Relaxed surfaces of V4Mg2B9 (P-3m1)

Miller indices refer to the conventional cell with roughly a = 3.0 Å, c = 35.5 Å. A slab's termination, or an adsorbate's site, needn't be the most stable one. Unless it was free, the lattice is the bulk crystal's, which may come from another functional.

A (10-16) slab (90 B, 20 Mg and 40 V atoms), relaxed in r2SCAN with the first 60 atoms held:
150
Lattice="2.999 0 0 0 38.7361 0 0 0 27.7599" pbc="T T F"
Mg 0 11.565 11.774
B 1.5 22.467 11.836
B 0 29.016 11.877
B 1.5 35.569 11.92
B 0 3.38 11.96
V 0 20.769 12.036
V 1.5 1.653 12.147
V 1.5 27.293 12.065
V 0 33.841 12.106
B 1.5 19.002 12.205
Mg 0 8.478 12.308
B 0 25.566 12.252
B 1.5 32.119 12.295
B 0 38.671 12.337
B 1.5 6.514 12.391
B 0 18.639 12.991
B 1.5 25.218 13.045
Mg 1.5 16.675 13.074
B 0 31.77 13.087
B 1.5 38.323 13.13
B 0 6.151 13.177
V 0 23.5 13.236
V 1.5 4.384 13.347
V 1.5 30.048 13.276
V 0 36.596 13.317
B 1.5 21.773 13.422
B 0 2.686 13.546
B 0 28.32 13.462
B 1.5 34.873 13.505
Mg 1.5 13.588 13.608
Mg 1.5 10.52 14.152
B 0 21.422 14.214
B 1.5 2.335 14.337
B 1.5 27.972 14.255
B 0 34.524 14.297
V 1.5 19.724 14.413
V 0 26.248 14.443
V 0 0.609 14.524
V 1.5 32.796 14.484
B 0 17.957 14.582
B 1.5 24.521 14.63
Mg 1.5 7.433 14.686
B 0 31.074 14.673
B 1.5 37.626 14.715
B 0 5.469 14.769
B 1.5 17.594 15.369
B 0 24.173 15.423
Mg 0 15.63 15.451
B 1.5 30.725 15.465
B 0 37.279 15.508
B 1.5 5.106 15.555
V 1.5 22.455 15.613
V 0 3.339 15.724
V 0 29.003 15.654
V 1.5 35.551 15.694
B 0 20.728 15.8
B 1.5 27.275 15.84
B 1.5 1.642 15.924
B 0 33.828 15.883
Mg 0 12.543 15.986
B 1.5 21.249 7.51
V 0 22.741 7.484
V 1.5 29.22 7.526
B 0 27.656 7.555
B 1.5 27.173 8.122
Mg 1.5 18.853 8.157
B 0 20.743 8.167
Mg 1.5 15.784 8.561
B 1.5 23.915 8.588
V 0 25.606 8.627
B 0 30.403 8.641
V 1.5 31.999 8.719
B 1.5 36.807 8.948
B 0 4.615 9.001
Mg 1.5 12.6 9.18
B 1.5 4.325 9.436
B 0 23.525 9.449
B 0 36.523 9.392
Mg 1.5 9.23 9.473
B 1.5 30.043 9.506
V 1.5 21.815 9.69
V 0 28.329 9.74
B 0 20.062 9.795
B 0 33.176 9.81
V 0 2.646 9.928
B 1.5 26.609 9.871
V 1.5 34.881 9.881
B 1.5 0.99 9.983
B 0 7.521 10.085
B 0 0.572 10.622
Mg 0 17.731 10.616
B 1.5 19.69 10.591
B 1.5 7.16 10.712
B 0 26.268 10.677
B 1.5 32.819 10.67
V 1.5 24.55 10.857
V 0 31.075 10.922
V 0 5.446 11.014
B 0 22.826 11.05
V 1.5 37.644 10.978
B 1.5 3.715 11.147
Mg 0 14.657 11.076
B 1.5 29.358 11.098
B 0 35.913 11.109
B 1.5 20.392 16.612
B 0 1.286 16.709
Mg 0 9.451 16.684
V 0 18.661 16.746
B 0 26.926 16.655
B 1.5 33.486 16.673
V 1.5 25.201 16.765
V 0 31.78 16.828
V 1.5 38.295 16.901
B 1.5 16.946 17.047
B 1.5 30.039 17.045
Mg 0 6.379 17.143
B 0 23.53 17.136
B 0 36.58 17.081
B 1.5 4.42 17.169
B 0 16.585 17.674
V 0 21.46 17.833
B 1.5 23.109 17.773
B 0 29.714 17.853
B 1.5 36.24 17.886
B 0 4.049 17.965
V 1.5 28 17.982
V 0 34.516 18.026
V 1.5 2.296 18.069
B 0 0.59 18.309
Mg 1.5 14.876 18.287
B 1.5 19.779 18.322
B 0 26.217 18.313
B 1.5 32.794 18.28
Mg 1.5 11.509 18.581
B 0 19.492 18.758
B 1.5 26.013 18.819
V 1.5 30.738 19.069
B 0 32.452 19.14
V 0 37.249 19.129
B 1.5 0.201 19.173
Mg 1.5 8.325 19.201
B 0 3.368 19.593
Mg 1.5 5.257 19.603
B 0 29.122 19.574
B 1.5 35.693 19.64
B 1.5 28.839 20.023
B 1.5 2.862 20.249
V 1.5 33.651 20.237
B 0 35.209 20.209
V 0 1.371 20.276

A (01-11) slab (72 B, 16 Mg and 32 V atoms), relaxed in r2SCAN with the first 52 atoms held:
120
Lattice="2.999 0 0 -1.4995 35.5583 0 0 0 27.1024" pbc="T T F"
B 1.5 0.316 11.393
B 1.5 23.798 11.409
V 0 10.847 11.489
B 0 32.874 11.612
V 0 7.872 11.707
B 0 29.875 11.832
V 0 4.878 11.927
Mg 1.5 16.836 11.919
V 0 1.876 12.146
B 0 26.877 12.052
B 1.5 12.471 12.239
B 0 23.846 12.274
V 1.5 34.441 12.366
B 1.5 9.44 12.461
Mg 0 19.482 12.593
V 1.5 31.439 12.585
B 1.5 6.442 12.68
V 1.5 28.445 12.805
B 1.5 3.443 12.9
V 1.5 25.47 13.023
B 1.5 0.443 13.119
B 0 12.519 13.103
B 0 9.5 13.324
Mg 1.5 22.149 13.266
B 0 33.001 13.339
B 0 6.506 13.543
B 0 30 13.559
B 0 3.506 13.763
Mg 1.5 14.357 13.837
B 0 27.007 13.778
B 0 0.505 13.983
B 0 23.988 13.999
V 1.5 11.036 14.08
B 1.5 33.064 14.203
V 1.5 8.061 14.298
B 1.5 30.064 14.422
V 1.5 5.067 14.517
Mg 0 17.025 14.509
B 1.5 27.067 14.642
V 1.5 2.066 14.737
B 0 12.661 14.829
B 1.5 24.036 14.864
V 0 34.631 14.956
B 0 9.629 15.051
Mg 1.5 19.671 15.183
V 0 31.629 15.176
B 0 6.632 15.27
V 0 28.635 15.395
B 0 3.632 15.49
V 0 25.66 15.613
B 0 0.633 15.71
B 1.5 12.708 15.693
B 1.5 9.1 7.559
B 1.5 3.072 8.012
B 0 9.105 8.077
Mg 1.5 13.709 8.42
B 0 32.667 8.407
B 0 3.109 8.523
B 0 29.617 8.627
B 1.5 32.806 8.93
V 1.5 10.626 9.037
B 0 23.872 8.994
Mg 0 16.496 9.103
V 1.5 7.753 9.23
B 1.5 29.55 9.166
V 1.5 4.631 9.463
B 1.5 23.887 9.503
B 0 12.194 9.606
V 1.5 1.747 9.688
Mg 1.5 19.213 9.781
B 0 9.236 9.883
V 0 34.206 9.923
B 0 6.242 9.992
V 0 31.256 10.036
B 0 3.249 10.32
Mg 0 21.973 10.403
V 0 28.32 10.355
B 0 0.247 10.46
B 1.5 12.315 10.457
V 0 25.226 10.617
B 1.5 9.306 10.748
B 1.5 32.826 10.741
B 1.5 6.307 10.899
B 1.5 29.802 10.961
Mg 0 14.138 11.141
B 1.5 26.819 11.123
B 1.5 3.314 11.186
B 1.5 9.687 15.982
Mg 0 22.371 15.962
B 1.5 33.202 15.967
B 1.5 6.69 16.129
B 1.5 30.195 16.189
B 1.5 3.701 16.425
B 1.5 27.204 16.355
V 0 11.277 16.484
B 1.5 0.699 16.568
B 1.5 24.196 16.644
Mg 0 14.54 16.701
V 0 8.193 16.761
B 0 33.253 16.892
V 0 5.294 16.971
B 0 30.275 17.111
V 0 2.203 17.198
B 0 27.271 17.22
Mg 1.5 17.298 17.322
V 1.5 34.872 17.431
B 0 24.318 17.494
B 1.5 12.626 17.596
V 1.5 31.808 17.559
B 1.5 6.826 17.923
V 1.5 28.758 17.876
Mg 0 20.015 17.998
B 0 12.638 18.105
V 1.5 25.885 18.068
B 1.5 0.839 18.363
B 0 6.855 18.434
Mg 1.5 22.802 18.684
B 0 0.878 18.88
B 0 27.406 19.025
B 1.5 27.411 19.548

A (01-12) slab (72 B, 16 Mg and 32 V atoms), relaxed in r2SCAN with the first 62 atoms held:
120
Lattice="2.999 0 0 0 35.8417 0 0 0 28.3106" pbc="T T F"
B 1.5 3.604 11.578
B 0 33.367 11.593
V 0 8.186 11.782
Mg 0 19.829 11.826
V 1.5 25.834 11.822
B 1.5 0.627 12.014
B 1.5 12.811 11.979
B 0 30.391 12.029
V 0 5.215 12.217
Mg 1.5 22.539 12.304
B 1.5 9.804 12.42
B 1.5 33.493 12.45
B 0 27.421 12.464
V 0 2.238 12.653
B 0 12.922 12.838
B 1.5 6.83 12.855
B 0 24.426 12.903
B 1.5 30.517 12.886
V 0 35.11 13.088
B 1.5 3.855 13.291
B 0 9.927 13.277
B 1.5 27.543 13.321
Mg 1.5 14.809 13.437
V 0 32.132 13.524
B 1.5 0.879 13.727
B 0 6.957 13.712
B 1.5 24.536 13.762
V 1.5 11.514 13.919
Mg 0 17.518 13.915
V 0 29.161 13.959
B 0 3.98 14.148
B 1.5 33.744 14.163
V 1.5 8.562 14.351
Mg 1.5 20.206 14.396
V 0 26.21 14.391
B 0 13.188 14.549
B 0 1.003 14.584
B 1.5 30.767 14.599
V 1.5 5.592 14.787
Mg 0 22.915 14.874
B 0 10.181 14.989
B 1.5 27.797 15.034
B 0 33.869 15.02
V 1.5 2.614 15.223
B 0 7.207 15.425
B 1.5 13.298 15.408
B 1.5 24.802 15.473
B 0 30.893 15.455
V 1.5 35.486 15.658
B 1.5 10.303 15.846
B 0 4.231 15.861
B 0 27.92 15.891
Mg 0 15.185 16.006
V 1.5 32.508 16.094
B 0 1.255 16.297
B 1.5 7.333 16.281
B 0 24.912 16.332
V 0 11.89 16.489
Mg 1.5 17.894 16.484
V 1.5 29.538 16.529
B 1.5 4.356 16.717
B 0 34.12 16.733
B 1.5 9.136 7.569
B 0 9.161 8.079
B 1.5 3.154 8.391
B 1.5 0.121 8.844
B 0 3.331 8.903
V 1.5 10.775 8.945
V 1.5 7.905 9.33
B 0 0.104 9.385
B 0 12.259 9.457
V 1.5 4.795 9.788
B 1.5 30.049 9.755
B 0 9.424 9.872
V 1.5 1.863 10.122
B 0 6.445 10.186
B 1.5 12.561 10.188
B 0 30.133 10.257
B 1.5 24.147 10.533
B 0 3.487 10.711
B 1.5 9.56 10.731
Mg 0 14.398 10.671
V 1.5 34.8 10.66
B 0 24.276 11.017
B 1.5 6.579 11.09
V 1.5 31.721 11.096
B 0 0.485 11.154
Mg 1.5 17.14 11.166
V 0 11.146 11.415
V 1.5 28.845 11.521
V 0 8.879 16.79
V 1.5 26.576 16.927
Mg 0 20.561 17.124
B 1.5 1.411 17.233
V 0 6.005 17.223
B 0 31.154 17.225
B 1.5 13.342 17.282
V 0 2.971 17.561
Mg 1.5 23.308 17.555
B 0 28.167 17.585
B 1.5 34.25 17.585
B 0 13.617 17.91
B 1.5 7.6 18.051
B 0 25.184 18.095
B 1.5 31.284 18.126
V 0 35.799 18.11
B 1.5 28.3 18.442
V 0 32.933 18.537
B 0 7.675 18.561
Mg 1.5 15.176 18.892
B 1.5 25.365 18.929
V 0 29.826 18.988
Mg 0 18.115 19.293
V 0 26.97 19.382
B 1.5 34.517 19.366
Mg 1.5 21.039 19.848
B 0 34.597 19.877
Mg 0 23.925 20.231
B 1.5 28.555 20.233
B 0 28.592 20.749
